Relaxed point defects in W3Mg2O8 (P63mc)

Each is one defect in a periodic cell, named by the atoms that it adds and removes. Nearby atoms may have rearranged, and its site needn't be the most stable one. Unless it was free, the lattice is the bulk crystal's, which may come from another functional.

O in place of one Mg atom (Mg11O49W18, charge +4, atomic moments summing to 1.9 μB), loosely relaxed in r2SCAN:
78
Lattice="0 0 9.9552 8.6553 4.9971 0 0 9.9943 0" pbc="T T T"
Mg 2.823 1.708 0.124
Mg 0 6.589 0.131
Mg 5.782 6.732 0.229
O 2.887 3.339 1.318
O 4.331 5.84 1.303
O 4.281 10.839 1.289
O 7.226 10.835 1.342
O 8.642 13.279 1.252
O 1.423 5.852 1.354
O 2.852 8.368 1.417
O 5.811 13.316 1.424
O 1.449 0.845 1.536
O 7.125 5.862 1.519
O 5.723 8.301 1.536
O 0.012 3.325 1.585
W 1.648 4.281 2.504
W 4.165 4.28 2.485
W 2.911 6.457 2.486
W 8.621 6.577 2.487
W 1.223 9.1 2.512
W 4.409 9.327 2.53
W 7.085 9.303 2.507
W 5.714 11.451 2.468
W 7.416 14.177 2.486
O 5.801 4.834 3.64
O 4.441 12.536 3.617
O 7.102 12.551 3.622
O 1.327 2.596 3.655
O 7.33 7.549 3.667
O 1.497 7.58 3.698
O 4.154 7.574 3.679
O 2.853 9.846 3.651
O 8.634 9.873 3.661
O 0.12 0.153 3.858
O 2.928 5.013 3.932
O 5.78 9.924 3.909
Mg 2.867 1.671 4.422
Mg 5.727 6.645 4.376
Mg 8.604 11.629 4.466
Mg 0.007 3.345 5.123
Mg 5.769 13.322 5.081
Mg 2.88 8.294 5.19
O 0.066 1.623 6.172
O 4.292 9.222 6.246
O 7.202 9.223 6.196
O 7.265 14.092 6.228
O 1.44 4.155 6.295
O 4.397 4.161 6.318
O 5.752 6.634 6.34
O 5.767 11.703 6.266
O 2.896 1.735 6.382
O 0.068 6.655 6.415
O 1.493 9.15 6.412
O 2.93 6.655 6.538
W 7.443 5.707 7.348
W 2.91 3.546 7.442
W 5.751 8.581 7.379
W 7.005 10.731 7.415
W 1.3 0.845 7.471
W 4.283 5.725 7.476
W 4.504 10.756 7.453
W 8.654 13.49 7.469
W 1.459 5.633 7.582
O 7.229 7.482 8.232
O 1.618 2.438 8.517
O 4.226 2.489 8.605
O 0.026 5.102 8.582
O 5.822 5.155 8.592
O 1.323 7.419 8.627
O 4.552 7.459 8.618
O 2.905 10.149 8.614
O 7.345 12.424 8.601
O 0.088 9.984 8.842
O 2.926 5.244 8.861
O 5.779 9.995 8.855
Mg 2.922 8.325 9.358
Mg 5.8 13.32 9.406
O 7.506 7.511 9.613

O in place of one Mg atom (Mg11O49W18, charge -4), loosely relaxed in r2SCAN:
78
Lattice="0 0 9.9552 8.6553 4.9971 0 0 9.9943 0" pbc="T T T"
Mg 2.861 1.68 0.226
Mg 0.007 6.624 0.226
Mg 5.9 6.731 0.398
O 7.365 5.447 1.071
O 5.52 8.641 1.07
O 2.942 3.384 1.271
O 1.522 5.839 1.27
O 1.41 0.815 1.38
O 4.35 5.835 1.354
O 0.06 8.194 1.439
O 8.647 8.317 1.383
O 7.186 10.795 1.379
O 4.246 10.934 1.441
O 2.848 8.344 1.502
O 5.773 13.274 1.503
O 6.542 7.101 2.329
W 1.598 4.245 2.515
W 4.143 4.267 2.539
W 2.887 6.438 2.538
W 8.5 6.498 2.526
W 6.997 9.098 2.525
W 4.485 9.293 2.54
W 7.413 14.218 2.539
W 1.234 9.28 2.568
W 5.775 11.41 2.569
O 1.476 2.507 3.411
O 0.03 5.007 3.41
O 4.433 2.571 3.739
O 5.782 4.863 3.706
O 1.565 7.537 3.736
O 4.223 7.56 3.706
O 2.846 9.882 3.77
O 7.103 12.504 3.77
O 2.861 4.975 3.974
O 8.587 5.035 3.995
O 7.752 7.797 3.979
O 5.775 9.904 3.994
Mg 6.022 6.803 4.304
Mg 2.823 1.715 4.49
Mg 0.018 6.569 4.489
Mg 5.794 3.358 5.129
Mg 2.925 8.325 5.129
O 4.38 4.173 6.33
O 2.925 6.693 6.33
O 1.496 9.15 6.339
O 4.338 9.176 6.346
O 5.793 11.703 6.339
O 7.238 14.152 6.345
O 0.057 1.662 6.378
O 1.503 4.193 6.367
O 5.827 6.689 6.421
O 7.241 9.205 6.377
O 2.92 1.686 6.469
O 0.04 6.673 6.467
W 2.929 3.58 7.517
W 1.684 5.734 7.518
W 7.446 5.736 7.514
W 4.203 5.752 7.511
W 0.041 8.548 7.531
W 5.81 8.568 7.513
W 1.29 10.72 7.513
W 4.546 10.742 7.53
W 7.05 10.74 7.513
O 5.792 5.129 8.642
O 4.457 7.439 8.642
O 1.602 2.442 8.689
O 0.036 5.153 8.689
O 7.122 7.438 8.701
O 1.38 7.464 8.68
O 2.939 10.128 8.701
O 4.275 12.444 8.681
O 7.36 12.464 8.701
O 2.952 5.03 8.96
O 0.061 9.992 8.953
O 5.806 10.038 8.954
Mg 0.036 3.345 9.412
Mg 5.811 3.379 9.511
Mg 2.951 8.33 9.51

O in place of one Mg atom (Mg11O49W18, charge +1, atomic moments summing to 1 μB), loosely relaxed in r2SCAN:
78
Lattice="0 0 9.9552 8.6553 4.9971 0 0 9.9943 0" pbc="T T T"
Mg 5.788 6.62 0.123
Mg 2.828 1.659 0.197
Mg 8.631 11.609 0.215
O 6.992 10.832 1.122
O 5.592 8.302 1.18
O 7.203 5.785 1.283
O 1.421 10.748 1.282
O 4.206 10.831 1.335
O 8.634 13.266 1.332
O 0.032 3.34 1.436
O 5.754 3.322 1.422
O 1.454 5.808 1.362
O 4.378 5.826 1.353
O 2.822 8.243 1.447
O 2.927 3.348 1.508
W 6.894 9.191 2.35
W 4.221 4.23 2.468
W 2.877 6.404 2.501
W 8.652 6.448 2.477
W 1.231 9.231 2.504
W 4.424 9.234 2.474
W 5.714 11.406 2.452
W 7.394 14.245 2.497
W 1.375 4.351 2.799
O 8.353 10.304 3.043
O 1.419 2.475 3.441
O 7.26 7.573 3.45
O 5.773 4.874 3.647
O 4.203 7.516 3.646
O 7.064 12.541 3.636
O 1.559 7.514 3.666
O 2.851 9.841 3.677
O 4.445 12.527 3.662
O 3.079 4.8 3.922
O 8.635 4.996 3.936
O 5.749 9.932 3.866
Mg 2.852 1.659 4.449
Mg 5.842 6.707 4.428
Mg 8.627 11.628 4.48
O 0.827 4.767 4.564
Mg 2.862 8.307 5.091
Mg 5.792 13.302 5.083
O 0.022 1.635 6.31
O 4.357 4.114 6.307
O 2.868 6.649 6.309
O 1.469 9.138 6.319
O 4.316 9.133 6.279
O 5.784 11.673 6.33
O 7.218 14.13 6.307
O 5.743 6.647 6.408
O 2.933 11.657 6.44
O 0.004 6.665 6.477
O 7.226 9.157 6.477
O 1.425 4.102 6.626
W 1.258 0.729 7.484
W 2.972 3.471 7.534
W 4.154 5.684 7.469
W 7.426 5.726 7.462
W 1.626 5.777 7.542
W 5.733 8.477 7.473
W 0.015 8.551 7.492
W 4.515 10.677 7.477
W 7.053 10.764 7.516
O 5.738 5.111 8.622
O 4.414 7.402 8.6
O 7.09 7.408 8.637
O 2.944 10.102 8.629
O 7.335 12.427 8.64
O 1.597 2.392 8.694
O 0.002 5.144 8.684
O 1.348 7.427 8.673
O 4.256 12.395 8.679
O 0.001 0.004 8.927
O 2.844 4.94 8.939
O 5.847 9.904 8.897
Mg 0.017 3.315 9.415
Mg 5.816 13.332 9.431
Mg 2.898 8.337 9.458

O in place of one Mg atom (Mg11O49W18, charge -1, atomic moments summing to 1 μB), loosely relaxed in r2SCAN:
78
Lattice="0 0 9.9552 8.6553 4.9971 0 0 9.9943 0" pbc="T T T"
Mg 2.83 1.7 0.131
Mg 0.006 6.583 0.128
Mg 5.846 6.698 0.196
O 1.439 0.842 1.325
O 2.88 3.317 1.33
O 1.429 5.833 1.337
O 4.344 5.84 1.31
O 4.299 10.832 1.305
O 7.218 10.818 1.322
O 8.651 13.293 1.305
O 7.167 5.799 1.401
O 2.885 8.326 1.437
O 5.725 8.296 1.399
O 5.769 13.323 1.438
O 0.012 3.334 1.626
W 0 1.458 2.516
W 1.615 4.261 2.507
W 4.145 4.277 2.498
W 2.892 6.448 2.502
W 1.253 9.254 2.492
W 4.486 9.289 2.516
W 7.033 9.261 2.511
W 5.756 11.443 2.491
W 7.407 14.225 2.516
O 1.346 2.557 3.681
O 4.427 2.561 3.657
O 0.002 4.882 3.679
O 5.769 4.852 3.672
O 1.55 7.552 3.667
O 4.2 7.568 3.678
O 7.315 7.553 3.69
O 2.859 9.868 3.674
O 7.089 12.53 3.666
O 2.894 4.999 3.946
O 0.009 9.965 3.947
O 5.754 10.011 3.945
Mg 5.753 6.653 4.408
Mg 2.887 11.657 4.442
Mg 8.65 11.662 4.436
Mg 0.013 3.343 5.094
Mg 5.752 3.32 5.088
Mg 2.864 8.331 5.109
O 0.056 1.636 6.188
O 4.285 9.225 6.246
O 7.204 9.213 6.187
O 7.236 14.097 6.234
O 1.456 4.177 6.272
O 4.362 4.182 6.304
O 2.905 6.696 6.315
O 5.778 11.711 6.306
O 2.894 1.692 6.401
O 0.024 6.69 6.393
O 5.778 6.651 6.362
O 1.482 9.155 6.388
W 7.417 5.692 7.372
W 5.751 8.579 7.377
W 7.066 10.706 7.445
W 1.283 0.828 7.479
W 2.896 3.565 7.471
W 1.62 5.723 7.48
W 4.169 5.748 7.47
W 4.52 10.75 7.467
W 8.641 13.499 7.474
O 7.202 7.472 8.261
O 1.594 2.404 8.534
O 0.004 5.221 8.541
O 4.238 2.453 8.641
O 5.839 5.166 8.616
O 1.355 7.464 8.632
O 4.512 7.457 8.625
O 2.902 10.124 8.615
O 7.325 12.476 8.611
O 2.895 5.01 8.917
O 0.056 9.996 8.866
O 5.794 9.97 8.871
Mg 5.777 3.37 9.434
Mg 2.929 8.336 9.426
O 7.55 7.696 9.605

O in place of one Mg atom (Mg11O49W18, charge -3, atomic moments summing to 1 μB), loosely relaxed in r2SCAN:
78
Lattice="0 0 9.9552 8.6553 4.9971 0 0 9.9943 0" pbc="T T T"
Mg 2.86 1.683 0.209
Mg 0.01 6.622 0.207
Mg 5.871 6.714 0.325
O 7.345 5.436 1.1
O 5.501 8.628 1.098
O 2.949 3.384 1.277
O 1.526 5.847 1.277
O 0.009 3.329 1.382
O 4.364 5.843 1.363
O 0.062 8.182 1.444
O 1.409 10.801 1.409
O 7.182 10.8 1.401
O 4.237 10.94 1.445
O 2.843 8.354 1.502
O 5.779 13.267 1.503
O 6.606 7.139 2.284
W 1.615 4.257 2.506
W 4.149 4.271 2.539
W 2.895 6.442 2.538
W 8.504 6.534 2.545
W 7.028 9.095 2.541
W 4.474 9.298 2.537
W 7.41 14.204 2.536
W 1.236 9.256 2.562
W 5.759 11.42 2.561
O 1.465 2.505 3.404
O 0.026 5.002 3.407
O 4.439 2.57 3.73
O 5.796 4.875 3.698
O 1.566 7.544 3.729
O 4.24 7.566 3.698
O 2.851 9.88 3.751
O 7.106 12.51 3.751
O 2.871 4.981 3.971
O 8.607 5.067 3.976
O 7.742 7.795 3.994
O 5.805 9.905 3.979
Mg 6.016 6.8 4.354
Mg 2.817 1.72 4.498
Mg 0.019 6.564 4.499
Mg 5.793 3.358 5.143
Mg 2.927 8.324 5.144
O 4.378 4.172 6.332
O 2.924 6.691 6.331
O 1.49 9.15 6.335
O 4.34 9.175 6.343
O 5.79 11.697 6.336
O 7.237 14.153 6.341
O 0.053 1.657 6.377
O 1.501 4.191 6.363
O 5.824 6.687 6.426
O 7.237 9.201 6.376
O 0.034 6.672 6.468
O 2.916 11.675 6.467
W 2.924 3.573 7.516
W 1.678 5.732 7.516
W 4.198 5.748 7.512
W 7.445 5.732 7.515
W 0.038 8.546 7.531
W 5.808 8.568 7.515
W 1.287 10.718 7.515
W 4.54 10.741 7.531
W 7.046 10.736 7.514
O 1.599 2.438 8.691
O 5.79 5.133 8.657
O 0.032 5.152 8.69
O 4.462 7.434 8.656
O 7.118 7.434 8.706
O 1.373 7.46 8.683
O 2.935 10.126 8.703
O 4.267 12.439 8.684
O 7.358 12.46 8.703
O 2.945 5.025 8.96
O 0.056 9.99 8.96
O 5.801 10.034 8.96
Mg 0.035 3.345 9.398
Mg 5.803 3.37 9.496
Mg 2.942 8.327 9.495

O in place of one W atom (Mg12O49W17, charge -2), loosely relaxed in r2SCAN:
78
Lattice="0 0 9.9552 8.6553 4.9971 0 0 9.9943 0" pbc="T T T"
Mg 5.762 6.616 0.115
Mg 0.033 6.692 0.113
Mg 2.881 1.667 0.214
O 5.196 8.21 1.09
O 7.03 11.38 1.099
O 2.906 3.318 1.338
O 1.365 5.806 1.307
O 4.275 5.84 1.261
O 7.192 5.905 1.311
O 1.461 10.813 1.334
O 8.617 13.36 1.265
O 0.173 3.23 1.448
O 5.693 3.406 1.458
O 2.779 8.355 1.457
O 4.289 10.844 1.492
W 4.119 4.323 2.476
W 7.379 4.336 2.481
W 2.81 6.427 2.478
W 4.542 9.128 2.475
W 1.201 9.262 2.476
O 6.415 9.619 2.471
W 5.901 11.495 2.478
W 1.559 4.265 2.554
W 8.627 6.509 2.555
O 4.502 2.706 3.597
O 4.262 7.57 3.648
O 2.791 9.739 3.596
O 1.474 2.478 3.655
O 5.783 4.906 3.662
O 1.527 7.527 3.664
O 7.116 12.508 3.657
O 0.224 4.838 3.796
O 7.457 7.379 3.793
O 2.907 5.038 3.95
O 8.631 14.952 3.949
O 5.005 10.436 3.957
Mg 3.121 11.523 4.348
Mg 0.027 6.592 4.447
Mg 5.84 6.672 4.445
Mg 0.04 3.304 5.04
Mg 5.789 3.352 5.081
Mg 2.873 8.301 5.08
O 0.049 1.678 6.325
O 1.453 4.113 6.326
O 4.367 4.112 6.292
O 2.914 6.638 6.276
O 1.505 9.15 6.293
O 4.337 9.126 6.292
O 7.244 9.142 6.27
O 5.804 11.667 6.293
O 7.247 14.144 6.278
O 0.042 6.649 6.417
O 5.801 6.631 6.416
O 2.934 11.63 6.4
W 2.917 3.507 7.478
W 1.666 5.694 7.472
W 4.174 5.684 7.46
W 7.44 5.704 7.472
W 0.048 8.531 7.46
W 5.807 8.514 7.457
W 1.304 10.71 7.479
W 4.545 10.7 7.469
W 7.069 10.7 7.458
O 1.582 2.416 8.643
O 0.027 5.107 8.63
O 5.805 5.072 8.621
O 1.395 7.425 8.621
O 4.453 7.391 8.558
O 7.131 7.416 8.63
O 2.935 10.098 8.646
O 4.261 12.396 8.646
O 7.365 12.434 8.56
O 2.921 4.972 8.91
O 0.038 9.974 8.91
O 5.812 9.968 8.901
Mg 0.017 3.321 9.51
Mg 2.985 8.301 9.471
Mg 5.841 13.253 9.469

O in place of one W atom (Mg12O49W17, charge -4), loosely relaxed in r2SCAN:
78
Lattice="0 0 9.9552 8.6553 4.9971 0 0 9.9943 0" pbc="T T T"
Mg 2.826 1.697 0.212
Mg 5.766 6.675 0.163
Mg 8.643 11.658 0.161
O 5.207 8.345 1.007
O 6.918 11.308 1.005
O 4.276 5.882 1.246
O 8.581 13.341 1.247
O 2.906 3.358 1.302
O 1.356 5.812 1.332
O 7.185 5.911 1.333
O 1.426 10.792 1.302
O 5.71 3.473 1.443
O 2.737 8.304 1.447
O 4.168 10.92 1.427
O 0.192 3.223 1.454
W 4.563 9.271 2.432
W 5.794 11.389 2.43
W 4.133 4.346 2.465
W 7.358 4.303 2.492
W 2.836 6.456 2.496
W 1.189 9.232 2.463
W 1.592 4.269 2.568
W 8.638 6.485 2.566
O 6.496 9.577 2.784
O 4.48 2.751 3.584
O 4.243 7.571 3.648
O 2.739 9.733 3.585
O 7.103 12.522 3.646
O 1.501 2.464 3.655
O 5.782 4.94 3.67
O 1.496 7.51 3.671
O 0.3 4.827 3.853
O 7.507 7.318 3.853
O 8.641 14.921 3.949
O 2.938 5.04 3.957
O 4.894 10.495 4.073
Mg 3.141 11.511 4.328
Mg 5.819 6.734 4.406
Mg 8.616 11.578 4.407
Mg 0.06 3.294 5.034
Mg 2.893 8.303 5.028
Mg 5.794 13.327 5.027
O 0.06 1.675 6.336
O 1.462 4.105 6.337
O 4.382 4.103 6.288
O 2.927 6.635 6.275
O 1.521 9.142 6.288
O 4.337 9.113 6.299
O 7.257 9.134 6.26
O 5.815 11.672 6.299
O 7.256 14.134 6.274
O 0.056 6.643 6.407
O 5.814 6.623 6.407
O 2.934 11.629 6.407
W 5.817 8.51 7.446
W 7.078 10.694 7.446
W 2.933 3.505 7.476
W 1.681 5.698 7.47
W 4.194 5.676 7.457
W 7.447 5.688 7.47
W 0.064 8.521 7.456
W 1.313 10.696 7.477
W 4.555 10.694 7.459
O 4.466 7.379 8.542
O 7.38 12.43 8.541
O 1.577 2.419 8.639
O 0.039 5.101 8.627
O 5.82 5.057 8.62
O 1.415 7.421 8.621
O 7.142 7.409 8.627
O 2.938 10.091 8.635
O 4.269 12.396 8.634
O 2.937 4.972 8.907
O 0.046 9.959 8.909
O 5.821 9.964 8.879
Mg 0.012 3.324 9.529
Mg 3.044 8.306 9.513
Mg 5.866 13.2 9.511

O in place of one W atom (Mg12O49W17, charge -1, atomic moments summing to 0.9 μB), loosely relaxed in r2SCAN:
78
Lattice="0 0 9.9552 8.6553 4.9971 0 0 9.9943 0" pbc="T T T"
Mg 5.744 6.617 0.09
Mg 0.035 6.682 0.097
Mg 2.881 11.655 0.206
O 5.204 8.197 1.107
O 7.04 11.386 1.102
O 2.9 3.31 1.339
O 1.369 5.802 1.311
O 4.279 5.829 1.267
O 7.176 5.922 1.317
O 8.621 13.349 1.286
O 0.16 3.197 1.444
O 1.473 10.792 1.416
O 5.718 3.415 1.459
O 2.776 8.35 1.452
O 4.297 10.843 1.493
W 4.121 4.305 2.466
W 7.38 4.356 2.462
W 2.821 6.431 2.468
W 4.566 9.134 2.477
W 1.228 9.23 2.48
O 6.432 9.62 2.452
W 5.908 11.485 2.473
W 1.561 4.266 2.557
W 8.576 6.586 2.575
O 1.449 2.475 3.648
O 4.511 2.702 3.596
O 5.81 4.906 3.646
O 1.519 7.536 3.65
O 4.26 7.579 3.643
O 2.805 9.737 3.589
O 7.124 12.527 3.63
O 0.216 4.825 3.793
O 7.432 7.367 3.798
O 2.908 5.037 3.935
O 0.059 9.994 3.922
O 5.029 10.43 3.951
Mg 3.122 11.526 4.36
Mg 0.022 6.583 4.45
Mg 5.796 6.655 4.471
Mg 0.045 3.321 5.081
Mg 5.788 3.346 5.094
Mg 2.876 8.304 5.099
O 0.044 1.678 6.323
O 1.456 4.113 6.33
O 4.363 4.115 6.29
O 2.912 6.635 6.272
O 4.333 9.128 6.294
O 7.237 9.142 6.268
O 1.501 9.153 6.292
O 5.801 11.666 6.293
O 7.252 14.149 6.266
O 0.038 6.649 6.413
O 5.799 6.634 6.42
O 2.932 11.63 6.4
W 2.917 3.506 7.482
W 1.663 5.696 7.471
W 4.174 5.685 7.46
W 7.435 5.703 7.472
W 0.044 8.528 7.457
W 5.802 8.519 7.461
W 1.304 10.712 7.479
W 4.543 10.7 7.473
W 7.064 10.701 7.459
O 0.025 5.108 8.63
O 5.804 5.07 8.621
O 1.388 7.424 8.622
O 4.45 7.391 8.56
O 7.123 7.413 8.631
O 4.255 12.394 8.649
O 7.365 12.433 8.56
O 1.579 2.413 8.652
O 2.928 10.101 8.654
O 2.919 4.975 8.911
O 0.034 9.971 8.911
O 5.811 9.97 8.906
Mg 0.01 3.322 9.482
Mg 2.975 8.3 9.451
Mg 5.835 13.251 9.456

Mg in place of one O atom (Mg13O47W18, charge +2), loosely relaxed in r2SCAN:
78
Lattice="0 0 9.9552 8.6553 4.9971 0 0 9.9943 0" pbc="T T T"
Mg 2.88 1.663 0.144
Mg 0.001 6.671 0.145
Mg 5.778 6.659 0.146
O 1.433 0.827 1.318
O 2.878 3.316 1.313
O 1.43 5.845 1.317
O 4.346 5.833 1.317
O 7.231 5.82 1.308
O 0.002 8.346 1.31
O 5.777 8.309 1.319
O 4.311 10.83 1.313
O 7.224 10.841 1.316
O 5.751 3.32 1.425
O -0.001 3.353 1.423
O 2.904 8.317 1.423
W 1.629 4.278 2.487
W 4.134 4.267 2.487
W 7.381 4.262 2.492
W 2.89 6.444 2.487
W 8.654 6.47 2.492
W 1.276 9.257 2.491
W 4.519 9.266 2.487
W 7.026 9.276 2.487
W 5.763 11.441 2.487
O 4.449 2.569 3.642
O 4.205 7.566 3.641
O 8.654 9.853 3.642
O 1.316 2.544 3.664
O 5.796 4.868 3.661
O 7.338 7.537 3.664
O 1.542 7.583 3.665
O 2.861 9.862 3.666
O 7.113 12.579 3.661
O 2.885 4.997 3.934
O 5.77 9.994 3.934
Mg 2.921 1.687 4.438
Mg 5.732 6.684 4.438
Mg 8.654 11.617 4.438
Mg 0.001 0 4.971
Mg 5.732 3.309 5.106
Mg -0.001 3.376 5.106
Mg 2.924 8.306 5.107
O 0 1.594 6.207
O 7.275 4.201 6.209
O 1.381 9.198 6.206
O 1.426 4.154 6.296
O 4.344 4.155 6.295
O 2.885 6.681 6.294
O 4.311 9.153 6.296
O 7.228 9.152 6.294
O 5.771 11.679 6.295
O 2.871 1.658 6.421
O 0.001 6.68 6.422
O 5.786 6.654 6.422
W 1.284 0.741 7.534
W 2.889 3.548 7.467
W 1.629 5.72 7.467
W 4.139 5.724 7.468
W 7.373 5.739 7.534
W 0.002 8.513 7.534
W 5.768 8.545 7.467
W 4.517 10.722 7.467
W 7.027 10.716 7.468
O 1.522 2.432 8.616
O 4.19 2.419 8.627
O 5.789 5.097 8.613
O 0.001 5.158 8.629
O 4.468 7.415 8.629
O 7.136 7.431 8.613
O 1.348 7.462 8.615
O 2.867 10.096 8.616
O 7.309 12.459 8.613
O 2.885 4.998 8.91
O 5.77 9.994 8.91
O 0.002 0.001 8.954
Mg 5.735 3.31 9.429
Mg 0.002 3.374 9.429
Mg 2.923 8.308 9.428

Mg in place of one O atom (Mg13O47W18, charge +4), loosely relaxed in r2SCAN:
78
Lattice="0 0 9.9552 8.6553 4.9971 0 0 9.9943 0" pbc="T T T"
Mg 0.035 3.358 0.025
Mg 2.893 1.679 0.164
Mg 0.002 6.684 0.165
Mg 5.771 6.681 0.169
O 4.318 5.842 1.338
O 4.328 10.842 1.342
O 8.654 13.347 1.339
O 1.471 0.86 1.388
O 2.89 3.319 1.38
O 1.419 5.865 1.382
O 7.18 5.854 1.393
O 5.761 8.313 1.398
O 7.237 10.866 1.393
O 5.773 3.346 1.489
O 2.888 8.348 1.489
W 0 1.631 2.503
W 1.497 4.21 2.507
W 4.138 4.292 2.513
W 7.404 4.281 2.52
W 2.886 6.459 2.514
W 7.174 9.206 2.504
W 1.25 9.279 2.515
W 4.51 9.298 2.52
W 5.759 11.46 2.517
O 5.74 4.883 3.645
O 1.535 7.602 3.644
O 4.198 7.556 3.645
O 2.911 9.884 3.644
O 4.449 12.545 3.644
O 7.114 12.595 3.644
O 1.343 2.573 3.707
O 0 4.899 3.708
O 7.309 7.567 3.705
O 2.79 4.961 3.918
O 8.653 5.142 3.911
O 5.885 9.94 3.911
Mg 5.733 6.66 4.512
Mg 2.912 11.659 4.515
Mg 8.654 11.71 4.515
Mg 8.653 8.341 5.035
Mg 5.77 3.352 5.135
Mg 2.886 8.343 5.136
O 4.344 4.184 6.314
O 7.206 4.17 6.317
O 2.895 6.692 6.318
O 1.45 9.167 6.313
O 4.316 9.179 6.317
O 5.765 11.689 6.312
O 0 1.738 6.377
O 1.394 4.154 6.376
O 7.261 9.152 6.377
O 2.876 1.691 6.479
O 0.001 6.668 6.48
O 5.781 6.688 6.479
W 2.945 3.578 7.524
W 4.162 5.749 7.508
W 7.376 5.686 7.528
W 1.667 5.783 7.526
W 0.002 8.541 7.502
W 5.715 8.569 7.529
W 1.281 10.681 7.525
W 4.496 10.751 7.503
W 6.988 10.785 7.527
Mg 8.651 8.346 7.555
O 1.449 2.516 8.675
O 4.195 2.468 8.681
O 0.003 5.021 8.676
O 5.794 5.156 8.686
O 1.334 7.424 8.681
O 4.463 7.462 8.686
O 7.211 7.51 8.675
O 2.864 10.153 8.683
O 7.326 12.42 8.683
O 2.925 5.038 8.959
O 0.003 9.968 8.955
O 5.73 10.037 8.957
Mg 5.772 3.35 9.465
Mg 2.887 8.346 9.465

Mg in place of one O atom (Mg13O47W18, charge -2, atomic moments summing to 1.8 μB), loosely relaxed in r2SCAN:
78
Lattice="0 0 9.9552 8.6553 4.9971 0 0 9.9943 0" pbc="T T T"
Mg 2.881 1.663 0.146
Mg 0.001 6.67 0.146
Mg 5.778 6.659 0.146
O 2.858 3.322 1.309
O 4.353 5.813 1.31
O 1.447 5.859 1.309
O 5.798 8.317 1.309
O 4.306 10.809 1.308
O 7.21 10.857 1.311
O 1.504 0.869 1.366
O 5.672 3.275 1.415
O -0.001 3.445 1.416
O 7.152 5.864 1.368
O 2.983 8.271 1.417
O 8.653 13.256 1.368
W 0 1.483 2.484
W 1.621 4.292 2.495
W 4.127 4.257 2.494
W 7.371 4.256 2.484
W 2.907 6.442 2.496
W 1.285 9.253 2.484
W 4.529 9.252 2.496
W 7.033 9.289 2.495
W 5.749 11.442 2.495
O 4.398 2.54 3.655
O 1.344 2.633 3.668
O 5.702 4.843 3.672
O 0 4.913 3.657
O 1.61 7.513 3.67
O 4.254 7.539 3.657
O 7.312 7.633 3.671
O 2.953 9.842 3.667
O 7.045 12.513 3.672
O 2.884 4.996 3.946
O 5.77 9.996 3.945
Mg 2.856 1.649 4.436
Mg 5.798 6.647 4.434
Mg 0 6.696 4.435
Mg 8.65 4.996 4.805
Mg 5.748 3.319 5.1
Mg -0.001 3.355 5.102
Mg 2.905 8.317 5.102
O 0.001 1.554 6.054
O 7.305 4.217 6.058
O 1.345 9.218 6.052
O 4.341 4.149 6.308
O 1.421 4.16 6.31
O 2.893 6.683 6.31
O 4.313 9.144 6.31
O 7.234 9.158 6.309
O 5.764 11.679 6.308
O 2.885 1.665 6.425
O 0.001 6.664 6.425
O 5.773 6.663 6.425
W 1.24 0.715 7.497
W 2.876 3.541 7.488
W 1.63 5.734 7.488
W 4.153 5.717 7.488
W 7.416 5.713 7.496
W 5.781 8.538 7.488
W 0.001 8.563 7.497
W 4.506 10.714 7.488
W 7.028 10.731 7.488
O 4.228 2.441 8.63
O 0 5.114 8.63
O 4.43 7.437 8.631
O 1.568 2.457 8.656
O 5.745 5.126 8.659
O 1.347 7.408 8.656
O 7.089 7.456 8.656
O 2.914 10.122 8.655
O 7.312 12.406 8.659
O 2.887 4.997 8.927
O 5.772 9.994 8.927
O 0.003 0.001 8.958
Mg 0.001 3.324 9.432
Mg 5.778 3.335 9.432
Mg 2.88 8.332 9.432

Mg in place of one O atom (Mg13O47W18, charge +1, atomic moments summing to 0.9 μB), loosely relaxed in r2SCAN:
78
Lattice="0 0 9.9552 8.6553 4.9971 0 0 9.9943 0" pbc="T T T"
Mg 2.883 1.664 0.125
Mg 0 6.67 0.128
Mg 5.777 6.659 0.129
O 1.437 0.829 1.314
O 2.879 3.314 1.316
O 1.428 5.846 1.321
O 4.348 5.834 1.322
O 7.23 5.822 1.308
O 0.002 8.344 1.31
O 5.777 8.308 1.322
O 4.309 10.83 1.316
O 7.225 10.842 1.32
O 5.741 3.314 1.42
O -0.001 3.36 1.419
O 2.908 8.315 1.419
W 0.002 1.473 2.485
W 1.625 4.277 2.488
W 4.137 4.264 2.487
W 7.372 4.255 2.48
W 2.891 6.448 2.488
W 1.275 9.26 2.486
W 4.516 9.264 2.488
W 7.03 9.275 2.487
W 5.762 11.444 2.487
O 4.446 2.567 3.648
O 0 4.859 3.647
O 4.207 7.565 3.647
O 1.321 2.546 3.657
O 5.792 4.871 3.653
O 7.336 7.539 3.655
O 1.542 7.58 3.656
O 2.864 9.865 3.658
O 7.113 12.574 3.654
O 2.885 4.997 3.933
O 5.77 9.994 3.933
Mg 2.915 1.683 4.455
Mg 0 6.626 4.453
Mg 5.738 6.682 4.453
Mg 8.654 4.998 4.96
Mg 5.74 3.314 5.122
Mg 0 3.366 5.122
Mg 2.914 8.312 5.123
O 0.001 1.585 6.138
O 7.281 4.204 6.141
O 1.372 9.203 6.137
O 1.427 4.16 6.299
O 4.339 4.154 6.298
O 2.89 6.679 6.299
O 4.316 9.15 6.3
O 7.228 9.157 6.298
O 5.767 11.675 6.298
O 2.872 1.658 6.429
O 0.001 6.679 6.428
O 5.785 6.655 6.428
W 1.256 0.725 7.529
W 2.882 3.544 7.477
W 1.629 5.728 7.477
W 4.147 5.72 7.478
W 7.401 5.723 7.529
W 0.001 8.545 7.529
W 5.776 8.541 7.477
W 4.511 10.718 7.477
W 7.028 10.725 7.477
O 1.544 2.443 8.637
O 4.207 2.429 8.628
O 0.001 5.139 8.63
O 5.769 5.113 8.639
O 1.345 7.436 8.638
O 4.451 7.425 8.631
O 7.113 7.441 8.638
O 2.888 10.109 8.637
O 7.312 12.434 8.638
O 2.886 4.998 8.919
O 5.772 9.994 8.919
O 0.002 0.001 8.973
Mg 5.753 3.321 9.417
Mg 0.001 3.353 9.416
Mg 2.905 8.318 9.415
